Relaxed structures: I41md NbP(103) on Pnma ThSe2(001)

4 cells of NbP(103) on 3 of ThSe2(001), with [33-1] along [1-10]; the film is strained by +3.8% and −3.6% in the plane and +0.1% along its normal. The learned potential PET-MAD placed the film on the substrate, for up to three pairs of terminations. DFT then relaxed up to 6 Å on each side of the interface, with the rest of the substrate held and the rest of the film rigid, and the same atoms of each slab alone.

The interface (40 Nb, 40 P, 60 Se and 30 Th atoms), relaxed in r2SCAN+rVV10:
170
Lattice="4.4324 7.6107 0 -8.8648 7.6107 0 0 0 48" pbc="T T F"
Se -1.105 3.442 6.752
Se -5.538 11.053 6.752
Se -1.105 11.053 6.752
Th 1.108 1.973 7.796
Se -3.32 6.498 7.767
Se 1.112 6.498 7.767
Th -3.324 9.584 7.796
Th 1.108 9.584 7.796
Se -3.32 14.109 7.767
Se -1.106 1.009 9.389
Se -5.539 8.619 9.389
Se -1.106 8.619 9.389
Th -5.535 5.761 9.626
Th -1.102 5.761 9.626
Th 3.33 5.761 9.626
Se -3.319 3.664 10.159
Se 1.113 3.664 10.159
Se -3.319 11.275 10.159
Se -7.759 7.392 11.724
Se -3.326 7.392 11.724
Se 1.106 7.392 11.724
Th -1.108 1.916 12.116
Th -5.54 9.527 12.116
Th -1.108 9.527 12.116
Se -5.54 4.873 12.578
Se -1.108 4.873 12.578
Se -5.54 12.484 12.578
Se 1.108 2.737 13.855
Se -3.324 10.348 13.855
Se 1.108 10.348 13.855
Th -3.324 5.694 14.318
Th 1.108 5.695 14.318
Th -3.324 13.305 14.318
Se -5.54 7.829 14.709
Se -1.108 7.829 14.709
Se 3.324 7.829 14.709
Se -1.108 4.024 16.267
Se -5.54 11.635 16.267
Se -1.108 11.635 16.267
Th -7.757 9.5 16.658
Th -3.324 9.5 16.658
Th 1.108 9.5 16.658
Se -3.324 6.543 17.121
Se 1.108 6.543 17.121
Se -3.324 14.153 17.121
Se -1.108 1.068 18.398
Se -5.54 8.679 18.398
Se -1.108 8.679 18.398
Th -5.54 5.722 18.861
Th -1.108 5.722 18.861
Th 3.324 5.722 18.861
Se -3.324 3.587 19.252
Se 1.108 3.587 19.252
Se -3.324 11.197 19.252
Se -7.757 7.392 20.81
Se -3.324 7.392 20.81
Se 1.108 7.392 20.81
Th -1.108 1.916 21.201
Th -5.54 9.527 21.201
Th -1.108 9.527 21.201
Se -5.54 4.873 21.663
Se -1.108 4.873 21.663
Se -5.54 12.484 21.663
Se 1.108 2.737 22.941
Se -3.324 10.348 22.941
Se 1.108 10.348 22.941
Th -3.324 5.694 23.403
Th 1.108 5.695 23.403
Th -3.324 13.305 23.403
Se -5.551 7.827 23.81
Se -1.104 7.843 23.767
Se 3.319 7.844 23.776
Se -1.123 11.648 25.261
Se -1.077 4.028 25.374
Se -5.601 11.635 25.375
Th 1.086 1.881 25.804
Th -3.32 9.528 25.835
Th 1.099 9.527 25.831
Se -3.241 6.66 26.135
Se 1.083 6.659 26.123
Se -3.424 14.248 26.139
Th -5.548 5.851 27.602
Se -5.54 8.776 27.624
Se -1.144 1.214 27.662
Se -1.102 8.816 27.675
Th -1.042 5.854 27.827
Th 3.226 5.874 27.815
Se -3.39 3.95 28.323
Se -3.35 11.552 28.367
Se 1.128 3.788 28.674
P 1.054 6.313 30.178
P -5.586 6.104 30.458
P -2.182 6.098 30.466
P -4.539 13.739 30.465
Nb -3.839 4.309 30.916
Nb -2.776 11.931 30.938
P -0.178 1.855 30.989
Nb -0.376 4.355 30.969
P -5.686 9.495 30.954
P -2.337 9.478 30.967
P 0.977 9.467 30.98
Nb -6.202 11.959 30.962
Nb -7.325 7.678 31.562
Nb -3.96 7.68 31.557
Nb -0.651 7.698 31.59
Nb 2.651 7.682 31.599
P -2.142 4.047 32.81
P -1.028 11.645 32.829
P -4.349 11.66 32.831
P 1.187 4.077 32.892
Nb -0.378 2.23 33.462
P -5.619 7.322 33.452
P -2.307 7.32 33.47
P 1.021 7.32 33.48
Nb -5.922 9.833 33.453
Nb -2.604 9.835 33.455
Nb 0.731 9.838 33.465
P -4.503 14.937 33.475
Nb -3.881 5.491 34.086
Nb -0.564 5.499 34.096
Nb 2.777 5.507 34.108
Nb -2.77 13.105 34.095
P -2.003 1.849 35.358
P -7.543 9.457 35.353
P -4.226 9.462 35.355
P -0.901 9.462 35.357
P -5.53 5.126 35.98
P -2.205 5.126 35.98
P 1.119 5.126 35.98
Nb -5.792 7.655 35.981
Nb -2.468 7.655 35.981
Nb 0.857 7.655 35.981
Nb 4.181 7.655 35.981
P -4.421 12.737 35.98
Nb -3.76 3.303 36.613
Nb -0.435 3.303 36.613
Nb -5.976 10.913 36.613
Nb -2.652 10.913 36.613
P -7.437 7.289 37.86
P -4.112 7.289 37.86
P -0.788 7.289 37.86
P 2.536 7.289 37.86
P -2.065 2.897 38.455
P 1.259 2.897 38.455
Nb -5.674 5.455 38.515
Nb -2.35 5.455 38.515
Nb 0.974 5.455 38.515
P -4.281 10.508 38.455
P -0.957 10.508 38.455
Nb -4.566 13.066 38.515
Nb -0.292 1.076 39.2
Nb -5.832 8.687 39.2
Nb -2.508 8.687 39.2
Nb 0.816 8.687 39.2
P -3.998 5 40.46
P -0.674 5 40.46
P 2.651 5 40.46
P -2.89 12.611 40.46
Nb -2.275 3.253 40.824
Nb 1.05 3.253 40.824
Nb -4.491 10.864 40.824
Nb -1.167 10.864 40.824
Nb -5.709 6.627 41.218
Nb -2.385 6.627 41.218
Nb 0.94 6.627 41.218
Nb -4.601 14.237 41.218
P -7.398 8.512 41.311
P -4.074 8.512 41.311
P -0.749 8.512 41.311
P 2.575 8.512 41.311

The strained slab of I41md NbP(103) alone (40 Nb and 40 P atoms), relaxed in r2SCAN+rVV10:
80
Lattice="4.4324 7.6107 0 -8.8648 7.6107 0 0 0 24" pbc="T T F"
P -5.568 6.113 6.525
P -2.244 6.113 6.524
P 1.08 6.113 6.525
P -4.46 13.724 6.525
P -0.12 1.955 7.074
P -5.661 9.565 7.074
P -2.337 9.565 7.074
P 0.988 9.565 7.074
Nb -3.854 4.439 7.252
Nb -0.53 4.438 7.252
Nb -6.07 12.049 7.252
Nb -2.746 12.049 7.252
Nb -7.289 7.726 7.663
Nb -3.965 7.726 7.663
Nb -0.641 7.726 7.663
Nb 2.684 7.726 7.663
P -2.145 4.062 9.07
P 1.179 4.062 9.07
P -4.361 11.673 9.07
P -1.037 11.673 9.07
Nb -0.377 2.228 9.605
P -5.609 7.339 9.573
P -2.285 7.339 9.573
P 1.039 7.339 9.573
Nb -5.918 9.839 9.605
Nb -2.594 9.839 9.605
Nb 0.731 9.839 9.605
P -4.501 14.95 9.573
Nb -3.868 5.521 10.241
Nb -0.543 5.521 10.241
Nb 2.781 5.521 10.241
Nb -2.76 13.131 10.241
P -2 1.855 11.497
P -7.54 9.465 11.497
P -4.216 9.465 11.497
P -0.891 9.465 11.497
P -5.519 5.136 12.117
P -2.195 5.136 12.117
P 1.13 5.136 12.117
Nb -5.781 7.664 12.118
Nb -2.457 7.664 12.118
Nb 0.867 7.664 12.118
Nb 4.192 7.664 12.118
P -4.411 12.746 12.117
Nb -3.749 3.312 12.75
Nb -0.425 3.312 12.75
Nb -5.965 10.922 12.75
Nb -2.641 10.922 12.75
P -7.426 7.298 13.997
P -4.102 7.298 13.997
P -0.777 7.298 13.997
P 2.547 7.298 13.997
P -2.054 2.906 14.591
P 1.27 2.906 14.591
P -4.271 10.517 14.591
P -0.946 10.517 14.591
Nb -5.664 5.465 14.652
Nb -2.339 5.465 14.652
Nb 0.985 5.465 14.652
Nb -4.555 13.075 14.652
Nb -0.281 1.085 15.337
Nb -5.822 8.696 15.337
Nb -2.497 8.696 15.337
Nb 0.827 8.696 15.337
P -3.987 5.01 16.597
P -0.663 5.01 16.597
P 2.661 5.01 16.597
P -2.879 12.62 16.597
Nb -2.264 3.262 16.961
Nb 1.06 3.262 16.961
Nb -4.48 10.873 16.961
Nb -1.156 10.873 16.961
Nb -5.698 6.636 17.355
Nb -2.374 6.636 17.355
Nb 0.951 6.636 17.355
P -7.387 8.521 17.448
P -4.063 8.521 17.448
P -0.739 8.521 17.448
P 2.586 8.522 17.448
Nb -4.59 14.246 17.355
